Relaxed structures: Pm-3m TmMg(110) on P42/mnm TiO2(110)

3 cells of TmMg(110) on 3 of TiO2(110), with [1-11] along [1-10]; the film is strained by +0.3% and −3.0% in the plane and +0.9% along its normal. The learned potential PET-MAD placed the film on the substrate, for up to three pairs of terminations. DFT then relaxed up to 6 Å on each side of the interface, with the rest of the substrate held and the rest of the film rigid, and the same atoms of each slab alone.

The strained slab of Pm-3m TmMg(110) alone (15 Mg and 15 Tm atoms), relaxed in r2SCAN+rVV10:
30
Lattice="0 6.4877 0 -8.8722 0 0 0 0 24" pbc="T T F"
Mg -7.398 2.154 6.544
Mg -1.483 4.316 6.544
Mg -4.44 6.478 6.544
Tm -1.483 1.072 6.895
Tm -4.44 3.234 6.895
Tm -7.398 5.397 6.895
Tm -5.919 1.072 9.243
Tm -0.004 3.235 9.243
Tm -2.961 5.397 9.243
Mg -2.961 2.153 9.446
Mg -5.919 4.316 9.445
Mg -0.004 6.479 9.446
Tm -1.481 1.074 11.998
Mg -7.396 2.155 11.998
Tm -4.439 3.236 11.998
Mg -1.481 4.318 11.998
Tm -7.396 5.399 11.998
Mg -4.439 6.48 11.998
Mg -2.96 2.157 14.667
Mg -5.917 4.32 14.667
Mg -0.002 6.482 14.667
Tm -5.922 1.073 14.767
Tm -0.007 3.235 14.767
Tm -2.964 5.398 14.767
Tm -1.485 1.075 17.318
Tm -4.443 3.237 17.318
Tm -7.4 5.4 17.318
Mg -7.4 2.158 17.495
Mg -1.486 4.321 17.495
Mg -4.443 6.483 17.495
